Relaxed structures from a DFT study of interstitial B at the 1/2⟨110⟩ 60° dislocation in Al (Fm-3m)

They can include metastable forms and reference structures, such as a clean host or a free molecule. Learned potentials proposed many of the starting structures, and made any amorphous part.

The defect in the dipole's cell (Al630B), relaxed in PBEsol with the first 411 atoms held:
631
Lattice="43.3893 0 -0.7098 1.2841 27.7781 0.7352 0 0 8.5178" pbc="T T T"
Al 42.283 10.453 -0.291
Al 39.009 12.646 -0.262
Al 24.313 5.518 -0.17
Al 40.767 8.048 -0.192
Al 37.442 10.248 -0.186
Al 37.671 3.33 -0.068
Al 34.268 5.519 -0.109
Al 39.254 5.678 -0.104
Al 26.018 7.792 -0.125
Al 30.944 7.769 -0.119
Al 21.109 7.94 -0.125
Al 35.867 7.873 -0.133
Al 27.684 10.086 -0.096
Al 32.569 10.109 -0.125
Al 22.811 10.21 -0.08
Al 41.154 1.187 -0.003
Al 42.734 3.523 -0.03
Al 24.48 12.485 -0.044
Al 2.209 8.272 0.344
Al 3.698 10.674 0.251
Al 0.896 5.864 0.652
Al 2.873 1.386 0.794
Al 4.491 3.717 0.83
Al 44.328 24.488 0.819
Al 42.745 22.14 0.854
Al 8.019 1.49 0.991
Al 42.991 15.171 1.014
Al 18.273 1.177 1.109
Al 13.153 1.408 1.09
Al 9.747 3.768 1.118
Al 6.125 5.994 1.135
Al 41.42 12.756 1.096
Al 20.053 3.373 1.179
Al 14.944 3.61 1.175
Al 21.814 5.596 1.242
Al 43.195 8.152 1.166
Al 39.868 10.345 1.187
Al 36.594 12.546 1.214
Al 36.758 5.592 1.316
Al 16.768 5.804 1.251
Al 41.759 5.77 1.322
Al 11.492 6.012 1.274
Al 28.48 7.762 1.299
Al 33.406 7.808 1.298
Al 23.559 7.853 1.292
Al 18.676 8.045 1.302
Al 38.322 7.954 1.264
Al 13.914 8.303 1.338
Al 25.244 10.131 1.331
Al 30.127 10.079 1.312
Al 35.008 10.167 1.269
Al 40.196 3.424 1.367
Al 9.278 8.399 1.398
Al 20.391 10.314 1.353
Al 15.6 10.571 1.396
Al 22.07 12.585 1.393
Al 17.28 12.84 1.433
Al 10.841 10.766 1.463
Al 12.485 13.056 1.479
Al 18.94 15.113 1.468
Al 14.131 15.335 1.505
Al 9.285 15.421 1.545
Al 20.624 17.385 1.509
Al 15.8 17.611 1.541
Al 2.543 26.828 1.519
Al 4.59 8.361 1.597
Al 6.091 10.733 1.584
Al 7.673 13.087 1.55
Al 4.438 15.35 1.617
Al 1.169 17.57 1.647
Al 6.042 17.709 1.586
Al 10.927 17.733 1.557
Al 2.744 19.945 1.594
Al 17.502 19.881 1.586
Al 12.593 20.028 1.586
Al 7.667 20.05 1.58
Al 4.342 22.299 1.57
Al 14.298 22.302 1.631
Al 9.317 22.37 1.6
Al 5.97 24.639 1.578
Al 7.621 26.969 1.622
Al 2.851 12.971 1.67
Al 16.026 24.549 1.694
Al 10.992 24.67 1.651
Al 12.698 26.944 1.728
Al 1.298 10.569 1.763
Al 17.784 26.762 1.766
Al 1.9 3.621 2.147
Al 0.314 1.288 2.159
Al 3.465 5.945 2.217
Al 43.389 26.731 2.198
Al 5.437 1.463 2.298
Al 43.678 19.864 2.326
Al 7.12 3.751 2.441
Al 43.83 12.869 2.449
Al 42.132 17.473 2.403
Al 15.714 1.298 2.523
Al 10.59 1.477 2.476
Al 42.283 10.453 2.548
Al 40.58 15.061 2.495
Al 17.508 3.488 2.596
Al 12.357 3.721 2.583
Al 40.767 8.048 2.648
Al 39.009 12.646 2.577
Al 24.312 5.518 2.669
Al 34.268 5.519 2.73
Al 19.304 5.694 2.663
Al 39.254 5.678 2.736
Al 14.176 5.92 2.684
Al 8.78 6.023 2.666
Al 26.018 7.792 2.714
Al 30.943 7.769 2.72
Al 21.109 7.94 2.714
Al 35.867 7.873 2.706
Al 16.274 8.166 2.736
Al 27.684 10.086 2.743
Al 32.569 10.109 2.714
Al 37.442 10.248 2.653
Al 41.154 1.187 2.837
Al 37.671 3.33 2.771
Al 42.734 3.523 2.809
Al 11.592 8.408 2.785
Al 22.811 10.21 2.76
Al 17.988 10.436 2.791
Al 13.221 10.698 2.846
Al 24.48 12.485 2.796
Al 19.672 12.708 2.832
Al 6.946 8.365 2.88
Al 8.466 10.761 2.934
Al 14.886 12.964 2.875
Al 10.078 13.096 2.929
Al 21.332 14.981 2.868
Al 16.541 15.235 2.907
Al 11.711 15.399 2.942
Al 18.22 17.507 2.947
Al 5.264 13.044 3.023
Al 6.861 15.402 2.995
Al 3.602 17.651 3.031
Al 8.484 17.739 2.988
Al 13.367 17.689 2.969
Al 5.204 20.01 3.003
Al 15.051 19.967 3.008
Al 10.131 20.057 3.002
Al 1.852 22.226 2.984
Al 6.83 22.35 3.002
Al 11.806 22.353 3.037
Al 3.457 24.572 2.968
Al 8.481 24.676 3.034
Al 5.082 26.911 2.983
Al 3.698 10.674 3.091
Al 2.017 15.271 3.087
Al 16.796 22.224 3.058
Al 18.557 24.448 3.121
Al 13.506 24.626 3.097
Al 10.161 26.978 3.105
Al 2.209 8.272 3.184
Al 15.237 26.868 3.173
Al 0.896 5.864 3.491
Al 2.873 1.386 3.633
Al 4.491 3.717 3.669
Al 42.745 22.14 3.694
Al 44.328 24.488 3.658
Al 8.019 1.49 3.83
Al 18.273 1.177 3.948
Al 13.153 1.408 3.929
Al 41.42 12.756 3.935
Al 42.991 15.171 3.853
Al 20.053 3.373 4.018
Al 14.944 3.61 4.014
Al 9.747 3.768 3.958
Al 6.125 5.994 3.974
Al 43.195 8.152 4.005
Al 39.868 10.345 4.027
Al 21.814 5.596 4.082
Al 16.768 5.804 4.09
Al 11.492 6.012 4.114
Al 28.48 7.762 4.138
Al 33.406 7.808 4.137
Al 23.559 7.853 4.131
Al 18.676 8.045 4.142
Al 38.322 7.954 4.104
Al 35.008 10.167 4.108
Al 36.594 12.546 4.053
Al 40.196 3.424 4.206
Al 36.758 5.592 4.155
Al 41.759 5.77 4.161
Al 13.914 8.303 4.177
Al 9.278 8.399 4.238
Al 25.244 10.131 4.17
Al 30.127 10.079 4.152
Al 20.391 10.314 4.192
Al 15.6 10.571 4.235
Al 22.07 12.585 4.233
Al 10.841 10.766 4.302
Al 17.28 12.84 4.272
Al 12.485 13.056 4.318
Al 18.94 15.113 4.308
Al 14.131 15.335 4.344
Al 20.624 17.385 4.349
Al 4.59 8.361 4.436
Al 6.091 10.733 4.423
Al 7.673 13.087 4.389
Al 9.285 15.421 4.384
Al 15.8 17.611 4.38
Al 6.042 17.709 4.425
Al 10.927 17.733 4.397
Al 2.744 19.945 4.433
Al 17.502 19.881 4.426
Al 12.593 20.028 4.425
Al 7.667 20.05 4.419
Al 4.342 22.299 4.409
Al 9.317 22.37 4.44
Al 5.97 24.639 4.417
Al 2.543 26.828 4.358
Al 2.851 12.971 4.509
Al 4.438 15.35 4.456
Al 1.169 17.57 4.487
Al 14.298 22.302 4.47
Al 16.026 24.549 4.533
Al 10.992 24.67 4.49
Al 7.621 26.969 4.461
Al 1.298 10.569 4.602
Al 17.784 26.762 4.605
Al 12.698 26.944 4.567
Al 0.314 1.288 4.998
Al 1.9 3.621 4.986
Al 43.389 26.731 5.037
Al 5.437 1.463 5.137
Al 3.465 5.945 5.056
Al 42.132 17.473 5.243
Al 43.678 19.864 5.165
Al 10.59 1.477 5.316
Al 7.12 3.751 5.281
Al 43.83 12.869 5.289
Al 40.58 15.061 5.334
Al 15.714 1.298 5.362
Al 17.508 3.488 5.436
Al 12.357 3.721 5.422
Al 42.283 10.453 5.387
Al 39.009 12.646 5.417
Al 24.312 5.518 5.508
Al 19.304 5.694 5.502
Al 14.176 5.92 5.523
Al 8.78 6.023 5.506
Al 35.867 7.873 5.545
Al 40.767 8.048 5.487
Al 37.442 10.248 5.493
Al 37.671 3.33 5.61
Al 42.734 3.523 5.648
Al 34.268 5.519 5.57
Al 39.254 5.678 5.575
Al 26.018 7.792 5.553
Al 30.944 7.769 5.56
Al 21.109 7.94 5.553
Al 16.274 8.166 5.576
Al 11.592 8.408 5.624
Al 27.684 10.086 5.582
Al 32.569 10.109 5.554
Al 22.811 10.21 5.599
Al 17.988 10.436 5.63
Al 24.48 12.485 5.635
Al 41.154 1.187 5.676
Al 6.946 8.365 5.72
Al 13.221 10.698 5.685
Al 19.672 12.708 5.671
Al 14.886 12.964 5.714
Al 21.332 14.981 5.707
Al 16.541 15.235 5.746
Al 8.466 10.761 5.773
Al 10.078 13.096 5.768
Al 6.861 15.402 5.835
Al 11.711 15.399 5.781
Al 18.22 17.507 5.787
Al 8.484 17.739 5.827
Al 13.367 17.689 5.809
Al 5.204 20.01 5.842
Al 15.051 19.967 5.847
Al 10.131 20.057 5.841
Al 1.852 22.226 5.823
Al 6.83 22.35 5.841
Al 3.457 24.572 5.807
Al 5.082 26.911 5.823
Al 3.698 10.674 5.93
Al 5.264 13.044 5.863
Al 2.017 15.271 5.926
Al 3.602 17.651 5.871
Al 16.796 22.224 5.897
Al 11.806 22.353 5.877
Al 13.506 24.626 5.936
Al 8.481 24.676 5.873
Al 10.161 26.978 5.945
Al 2.209 8.272 6.023
Al 18.557 24.448 5.96
Al 15.237 26.868 6.012
Al 0.896 5.864 6.33
Al 2.873 1.386 6.472
Al 4.491 3.717 6.508
Al 42.745 22.14 6.533
Al 44.328 24.488 6.497
Al 8.019 1.49 6.669
Al 42.991 15.171 6.692
Al 18.273 1.177 6.787
Al 13.153 1.408 6.769
Al 9.747 3.768 6.797
Al 6.125 5.994 6.814
Al 43.195 8.152 6.845
Al 41.42 12.756 6.775
Al 20.053 3.373 6.858
Al 14.944 3.61 6.853
Al 21.814 5.596 6.921
Al 16.768 5.804 6.929
Al 38.322 7.954 6.943
Al 35.008 10.167 6.948
Al 39.868 10.345 6.866
Al 36.594 12.546 6.893
Al 40.196 3.424 7.046
Al 36.758 5.592 6.995
Al 41.759 5.77 7
Al 11.493 6.012 6.953
Al 28.48 7.762 6.977
Al 33.406 7.808 6.976
Al 23.559 7.853 6.971
Al 18.676 8.045 6.981
Al 13.914 8.303 7.016
Al 25.244 10.131 7.01
Al 30.127 10.079 6.991
Al 20.391 10.314 7.032
Al 9.278 8.399 7.077
Al 15.6 10.571 7.074
Al 10.841 10.766 7.142
Al 22.07 12.585 7.072
Al 17.28 12.84 7.112
Al 18.94 15.113 7.147
Al 7.673 13.087 7.228
Al 12.485 13.056 7.157
Al 14.131 15.335 7.183
Al 9.285 15.421 7.223
Al 20.624 17.385 7.188
Al 15.8 17.611 7.219
Al 10.927 17.733 7.236
Al 4.342 22.299 7.248
Al 2.543 26.828 7.197
Al 4.59 8.361 7.275
Al 6.091 10.733 7.262
Al 2.851 12.971 7.348
Al 4.438 15.35 7.295
Al 1.169 17.57 7.326
Al 6.042 17.709 7.265
Al 2.744 19.945 7.273
Al 17.502 19.881 7.265
Al 12.593 20.028 7.264
Al 7.667 20.05 7.258
Al 14.298 22.302 7.31
Al 9.317 22.37 7.279
Al 5.97 24.639 7.256
Al 10.992 24.67 7.33
Al 7.621 26.969 7.301
Al 1.298 10.569 7.442
Al 16.026 24.549 7.372
Al 17.784 26.762 7.445
Al 12.698 26.944 7.406
Al 0.314 1.288 7.838
Al 1.9 3.621 7.826
Al 3.465 5.945 7.895
Al 43.389 26.731 7.876
Al 5.437 1.463 7.977
Al 43.678 19.864 8.005
Al 7.12 3.751 8.12
Al 43.83 12.869 8.128
Al 42.132 17.473 8.082
Al 15.714 1.298 8.202
Al 10.59 1.477 8.155
Al 40.58 15.061 8.174
Al 17.508 3.488 8.275
Al 12.357 3.721 8.262
Al 19.304 5.694 8.341
Al 8.78 6.023 8.345
Al 14.176 5.92 8.362
Al 16.274 8.166 8.415
Al 11.592 8.408 8.464
Al 17.988 10.436 8.47
Al 13.221 10.698 8.524
Al 19.672 12.708 8.511
Al 21.332 14.981 8.546
Al 6.946 8.365 8.559
Al 8.466 10.761 8.613
Al 14.886 12.964 8.553
Al 10.078 13.096 8.607
Al 16.541 15.235 8.586
Al 11.711 15.399 8.621
Al 18.22 17.507 8.626
Al 13.367 17.689 8.648
Al 3.457 24.572 8.647
Al 5.264 13.044 8.702
Al 6.861 15.402 8.674
Al 3.602 17.651 8.71
Al 8.484 17.739 8.667
Al 5.204 20.01 8.681
Al 15.051 19.967 8.687
Al 10.131 20.057 8.68
Al 1.852 22.226 8.663
Al 16.796 22.224 8.737
Al 6.83 22.35 8.681
Al 11.806 22.353 8.716
Al 8.481 24.676 8.713
Al 5.082 26.911 8.662
Al 2.017 15.271 8.766
Al 18.557 24.448 8.8
Al 13.506 24.626 8.776
Al 10.161 26.978 8.784
Al 15.237 26.868 8.852
Al 25.899 0.889 -0.283
Al 20.822 1.064 -0.309
Al 30.982 0.826 -0.155
Al 27.615 3.155 -0.196
Al 22.581 3.276 -0.237
Al 34.175 12.467 -0.156
Al 32.637 3.173 -0.111
Al 29.297 5.447 -0.14
Al 29.326 12.392 -0.083
Al 30.945 14.716 -0.091
Al 36.066 0.988 -0.049
Al 26.126 14.761 -0.017
Al 29.363 19.345 0.064
Al 26.964 21.802 0.177
Al 32.527 21.787 0.312
Al 28.765 24.041 0.345
Al 23.623 24.223 0.281
Al 30.556 26.305 0.434
Al 25.438 26.422 0.361
Al 34.139 24.075 0.693
Al 35.733 26.425 0.684
Al 37.739 21.95 0.83
Al 39.279 24.296 0.792
Al 40.848 26.632 0.757
Al 41.237 19.768 0.945
Al 39.72 17.364 1.044
Al 23.361 0.964 1.118
Al 38.173 14.947 1.142
Al 36.413 19.544 1.114
Al 28.439 0.849 1.175
Al 25.101 3.199 1.196
Al 34.924 17.133 1.208
Al 33.515 0.891 1.327
Al 30.131 3.138 1.266
Al 35.149 3.242 1.335
Al 26.806 5.468 1.26
Al 31.781 5.466 1.299
Al 31.752 12.413 1.306
Al 33.352 14.769 1.279
Al 38.611 1.088 1.394
Al 26.9 12.417 1.358
Al 28.536 14.709 1.375
Al 23.726 14.86 1.427
Al 30.156 17.022 1.374
Al 31.685 19.433 1.425
Al 25.393 17.125 1.456
Al 27.043 19.405 1.505
Al 22.346 19.656 1.561
Al 29.798 21.763 1.577
Al 24.365 21.904 1.616
Al 19.294 22.124 1.637
Al 26.2 24.102 1.705
Al 21.081 24.337 1.702
Al 31.418 24.028 1.8
Al 27.99 26.362 1.798
Al 22.88 26.533 1.772
Al 33.145 26.31 2.027
Al 38.304 26.532 2.149
Al 35.193 21.858 2.159
Al 36.737 24.198 2.166
Al 41.808 24.395 2.226
Al 40.253 22.046 2.279
Al 38.812 19.664 2.426
Al 20.821 1.064 2.531
Al 37.318 17.246 2.538
Al 25.897 0.889 2.559
Al 27.616 3.155 2.642
Al 22.582 3.276 2.604
Al 35.763 14.842 2.633
Al 30.979 0.823 2.683
Al 32.636 3.173 2.725
Al 29.297 5.446 2.699
Al 34.175 12.466 2.686
Al 32.53 17.073 2.719
Al 34.036 19.437 2.707
Al 36.071 0.993 2.786
Al 29.326 12.392 2.756
Al 30.944 14.716 2.754
Al 26.128 14.762 2.824
Al 27.775 17.039 2.838
Al 23.014 17.254 2.907
Al 29.353 19.383 2.88
Al 24.713 19.525 2.959
Al 19.936 19.772 2.997
Al 27.032 21.794 3.012
Al 21.807 22.016 3.047
Al 32.524 21.821 3.1
Al 28.764 24.044 3.104
Al 23.626 24.222 3.119
Al 25.436 26.424 3.195
Al 20.331 26.648 3.191
Al 30.53 26.324 3.27
Al 34.194 24.083 3.524
Al 35.751 26.434 3.52
Al 39.281 24.297 3.633
Al 40.848 26.633 3.597
Al 37.735 21.95 3.67
Al 41.237 19.768 3.785
Al 39.722 17.363 3.883
Al 28.436 0.848 4.015
Al 23.365 0.96 3.959
Al 25.104 3.198 4.038
Al 38.174 14.947 3.982
Al 34.922 17.135 4.048
Al 36.414 19.545 3.953
Al 30.131 3.132 4.105
Al 26.807 5.468 4.1
Al 31.781 5.466 4.137
Al 31.753 12.409 4.147
Al 33.353 14.768 4.12
Al 33.539 0.914 4.164
Al 38.611 1.088 4.234
Al 35.155 3.247 4.175
Al 26.9 12.419 4.198
Al 28.538 14.715 4.212
Al 30.158 17.054 4.206
Al 23.724 14.858 4.266
Al 25.394 17.124 4.297
Al 27.04 19.393 4.341
Al 31.673 19.497 4.261
Al 22.344 19.655 4.401
Al 29.714 21.754 4.396
Al 24.368 21.904 4.447
Al 19.296 22.124 4.477
Al 26.185 24.103 4.531
Al 31.605 24.166 4.526
Al 21.087 24.338 4.541
Al 28.001 26.352 4.631
Al 22.881 26.534 4.612
Al 33.211 26.36 4.876
Al 35.181 21.852 5
Al 36.726 24.193 5.01
Al 38.298 26.531 4.99
Al 40.25 22.046 5.118
Al 41.807 24.395 5.065
Al 38.814 19.662 5.264
Al 25.907 0.877 5.399
Al 20.822 1.065 5.37
Al 22.582 3.274 5.443
Al 37.32 17.244 5.375
Al 30.998 0.844 5.525
Al 27.616 3.147 5.482
Al 29.296 5.442 5.538
Al 34.176 12.465 5.524
Al 35.764 14.842 5.472
Al 34.028 19.444 5.545
Al 36.072 0.992 5.628
Al 32.642 3.18 5.566
Al 29.327 12.392 5.595
Al 30.944 14.727 5.59
Al 32.524 17.096 5.555
Al 26.127 14.761 5.662
Al 27.775 17.035 5.678
Al 23.015 17.255 5.745
Al 29.35 19.369 5.725
Al 24.714 19.526 5.799
Al 19.935 19.773 5.836
Al 26.945 21.781 5.847
Al 21.811 22.015 5.886
Al 32.459 21.832 5.974
B 30.572 23.011 5.962
Al 28.676 24.074 5.978
Al 23.626 24.222 5.958
Al 25.443 26.42 6.038
Al 20.331 26.647 6.031
Al 30.587 26.366 6.121
Al 34.186 24.076 6.371
Al 35.739 26.431 6.363
Al 40.85 26.633 6.436
Al 37.739 21.951 6.507
Al 39.277 24.298 6.472
Al 41.238 19.769 6.624
Al 39.721 17.362 6.722
Al 23.366 0.958 6.796
Al 38.174 14.946 6.821
Al 36.415 19.541 6.788
Al 28.441 0.841 6.861
Al 30.131 3.133 6.946
Al 25.102 3.2 6.875
Al 26.805 5.469 6.937
Al 34.922 17.133 6.884
Al 33.53 0.907 7.009
Al 35.151 3.245 7.014
Al 31.781 5.466 6.978
Al 26.901 12.418 7.037
Al 31.752 12.411 6.983
Al 28.538 14.713 7.05
Al 33.35 14.771 6.954
Al 30.157 17.044 7.048
Al 38.61 1.088 7.074
Al 23.725 14.859 7.106
Al 25.394 17.126 7.134
Al 31.678 19.473 7.111
Al 27.047 19.393 7.194
Al 22.343 19.655 7.24
Al 29.536 21.713 7.31
Al 24.368 21.906 7.29
Al 19.295 22.125 7.316
Al 26.176 24.112 7.391
Al 21.088 24.338 7.38
Al 22.881 26.536 7.45
Al 28.014 26.342 7.487
Al 31.552 24.075 7.57
Al 33.182 26.342 7.698
Al 35.209 21.848 7.845
Al 38.298 26.531 7.829
Al 36.723 24.197 7.852
Al 41.806 24.395 7.904
Al 40.249 22.046 7.957
Al 38.814 19.661 8.104
Al 37.32 17.245 8.215
Al 35.763 14.843 8.311
Al 32.529 17.074 8.393
Al 34.042 19.426 8.379
Al 27.772 17.03 8.519
Al 23.015 17.254 8.584
Al 24.713 19.525 8.637
Al 19.937 19.773 8.675
Al 21.809 22.015 8.726
Al 20.331 26.648 8.868

The defect in the perfect supercell (Al243B), relaxed in PBEsol with the first 33 atoms held:
244
Lattice="22.1298 0 1.4196 12.2943 20.8642 1.4196 0 0 8.5178" pbc="T T T"
Al 9.016 9.273 1.42
Al 15.573 11.591 1.42
Al 9.836 6.955 2.839
Al 6.557 9.273 2.839
Al 11.475 9.273 2.839
Al 27.867 11.591 2.839
Al 19.671 13.91 2.839
Al 24.589 13.91 2.839
Al 21.31 16.228 2.839
Al 9.016 9.273 4.259
Al 15.573 11.591 4.259
Al 25.408 11.591 4.259
Al 22.13 13.91 4.259
Al 9.836 6.955 5.679
Al 6.557 9.273 5.679
Al 11.475 9.273 5.679
Al 27.867 11.591 5.679
Al 19.671 13.91 5.679
Al 24.589 13.91 5.679
Al 21.31 16.228 5.679
Al 9.016 9.273 7.098
Al 15.573 11.591 7.098
Al 25.408 11.591 7.098
Al 22.13 13.91 7.098
Al 9.836 6.955 8.518
Al 6.557 9.273 8.518
Al 11.475 9.273 8.518
Al 27.867 11.591 8.518
Al 19.671 13.91 8.518
Al 24.589 13.91 8.518
Al 21.31 16.228 8.518
Al 25.408 11.591 9.937
Al 22.13 13.91 9.937
Al 2.476 0.003 1.435
Al 7.38 0 1.418
Al 12.293 0 1.419
B 20.491 1.158 1.42
Al 4.11 2.318 1.426
Al 9.018 2.318 1.419
Al 13.928 2.322 1.418
Al 18.75 2.398 1.416
Al 5.735 4.641 1.42
Al 10.655 4.638 1.419
Al 15.577 4.637 1.418
Al 7.375 6.958 1.42
Al 12.29 6.958 1.419
Al 17.21 6.963 1.418
Al 13.938 9.273 1.419
Al 10.651 11.591 1.421
Al 12.292 13.907 1.42
Al 13.936 16.219 1.422
Al 12.397 20.784 1.423
Al 9.834 -0.001 2.838
Al 14.742 -0.001 2.844
Al 1.655 2.311 2.845
Al 6.566 2.321 2.841
Al 11.47 2.321 2.837
Al 3.28 4.641 2.844
Al 8.198 4.641 2.84
Al 13.112 4.643 2.837
Al 22.963 4.656 2.832
Al 4.919 6.957 2.839
Al 14.749 6.956 2.837
Al 19.669 6.966 2.843
Al 24.596 6.964 2.843
Al 16.395 9.277 2.837
Al 21.315 9.277 2.84
Al 26.23 9.277 2.84
Al 8.196 11.588 2.84
Al 13.113 11.589 2.84
Al 18.033 11.594 2.838
Al 22.949 11.594 2.839
Al 9.83 13.907 2.841
Al 14.753 13.906 2.839
Al 29.503 13.903 2.839
Al 11.476 16.215 2.845
Al 16.396 16.226 2.839
Al 26.225 16.22 2.838
Al 31.134 16.218 2.839
Al 18.035 18.538 2.837
Al 22.95 18.545 2.84
Al 27.864 18.532 2.838
Al 32.784 18.487 2.84
Al 29.448 20.841 2.839
Al 16.374 2.316 2.85
Al 21.362 2.392 2.923
Al 18.032 4.658 2.853
Al 13.116 18.524 2.855
Al 2.479 0 4.261
Al 17.196 0.004 4.261
Al 4.114 2.324 4.26
Al 9.017 2.321 4.259
Al 13.917 2.324 4.259
Al 18.829 2.337 4.293
Al 5.739 4.645 4.26
Al 10.655 4.639 4.259
Al 15.569 4.643 4.26
Al 20.483 4.649 4.264
Al 7.376 6.955 4.259
Al 12.294 6.958 4.256
Al 17.204 6.97 4.26
Al 22.134 6.956 4.26
Al 13.932 9.274 4.259
Al 18.852 9.284 4.259
Al 23.77 9.277 4.259
Al 10.651 11.589 4.26
Al 20.494 11.594 4.26
Al 12.292 13.899 4.261
Al 17.215 13.907 4.26
Al 27.045 13.905 4.259
Al 13.941 16.212 4.262
Al 18.852 16.225 4.257
Al 23.769 16.226 4.259
Al 28.678 16.219 4.262
Al 15.577 18.541 4.263
Al 20.492 18.545 4.258
Al 25.41 18.542 4.26
Al 30.314 18.528 4.251
Al 12.32 20.849 4.294
Al 31.917 20.788 4.344
Al 17.227 20.859 4.261
Al 19.682 0.012 5.677
Al 1.655 2.314 5.677
Al 6.567 2.323 5.679
Al 11.467 2.321 5.678
Al 16.372 2.319 5.677
Al 21.299 2.307 5.68
Al 3.28 4.641 5.676
Al 8.197 4.642 5.679
Al 13.109 4.644 5.678
Al 22.939 4.625 5.678
Al 18.03 4.658 5.677
Al 4.919 6.959 5.678
Al 14.746 6.96 5.678
Al 19.672 6.971 5.678
Al 24.592 6.953 5.678
Al 16.394 9.282 5.678
Al 21.316 9.279 5.678
Al 26.231 9.273 5.68
Al 8.194 11.589 5.678
Al 13.112 11.587 5.678
Al 18.034 11.596 5.679
Al 22.951 11.594 5.679
Al 9.83 13.903 5.68
Al 14.752 13.901 5.679
Al 29.505 13.905 5.678
Al 11.474 16.211 5.679
Al 16.4 16.223 5.679
Al 26.227 16.224 5.679
Al 31.143 16.227 5.68
Al 13.116 18.524 5.681
Al 18.037 18.538 5.679
Al 22.949 18.541 5.678
Al 27.866 18.542 5.681
Al 32.794 18.532 5.685
Al 19.679 20.862 5.679
Al 24.579 20.86 5.679
Al 2.477 0.003 7.087
Al 17.196 0.007 7.093
Al 4.11 2.32 7.094
Al 9.017 2.32 7.1
Al 13.918 2.323 7.097
Al 18.826 2.334 7.063
Al 5.736 4.641 7.098
Al 10.654 4.638 7.099
Al 15.569 4.642 7.094
Al 20.482 4.65 7.092
Al 7.377 6.957 7.098
Al 12.294 6.957 7.1
Al 17.205 6.97 7.095
Al 22.132 6.956 7.096
Al 13.931 9.275 7.098
Al 18.854 9.284 7.096
Al 23.771 9.277 7.098
Al 10.651 11.589 7.098
Al 20.495 11.593 7.097
Al 12.294 13.899 7.098
Al 17.214 13.909 7.098
Al 27.045 13.91 7.097
Al 13.942 16.212 7.098
Al 18.852 16.225 7.101
Al 23.77 16.228 7.099
Al 28.684 16.229 7.099
Al 15.577 18.539 7.097
Al 20.491 18.544 7.098
Al 25.407 18.538 7.097
Al 30.336 18.558 7.099
Al 12.317 20.845 7.064
Al 17.229 20.859 7.099
Al 22.129 20.862 7.098
Al 27.032 20.859 7.097
Al 21.358 2.394 8.434
Al 9.834 0 8.519
Al 14.741 0 8.511
Al 1.698 2.342 8.518
Al 6.558 2.318 8.518
Al 11.471 2.318 8.52
Al 16.375 2.315 8.503
Al 8.196 4.638 8.517
Al 13.111 4.644 8.52
Al 3.281 4.65 8.519
Al 18.03 4.658 8.503
Al 22.962 4.654 8.526
Al 4.921 6.962 8.519
Al 14.75 6.957 8.518
Al 19.67 6.968 8.512
Al 24.597 6.964 8.515
Al 16.393 9.277 8.518
Al 21.316 9.275 8.517
Al 26.23 9.277 8.517
Al 8.197 11.589 8.518
Al 13.113 11.589 8.519
Al 18.033 11.594 8.517
Al 22.949 11.594 8.517
Al 9.831 13.906 8.518
Al 14.752 13.905 8.521
Al 29.505 13.906 8.518
Al 11.476 16.216 8.514
Al 16.396 16.227 8.52
Al 26.227 16.226 8.518
Al 31.142 16.226 8.516
Al 13.114 18.524 8.504
Al 18.034 18.539 8.52
Al 22.948 18.542 8.518
Al 27.866 18.541 8.513
Al 32.793 18.534 8.513
Al 19.676 20.862 8.521
Al 24.58 20.862 8.516
Al 20.492 4.696 9.937
Al 22.141 6.965 9.938
Al 18.854 9.275 9.937
Al 23.773 9.28 9.938
Al 20.495 11.592 9.936
Al 17.208 13.91 9.938
Al 27.045 13.905 9.937
Al 18.856 16.225 9.939
Al 23.77 16.225 9.937
Al 28.68 16.218 9.934
Al 15.568 18.546 9.939
Al 20.491 18.545 9.938
Al 25.411 18.542 9.937
Al 30.312 18.526 9.945
Al 31.914 20.791 9.854
Al 17.218 20.861 9.94
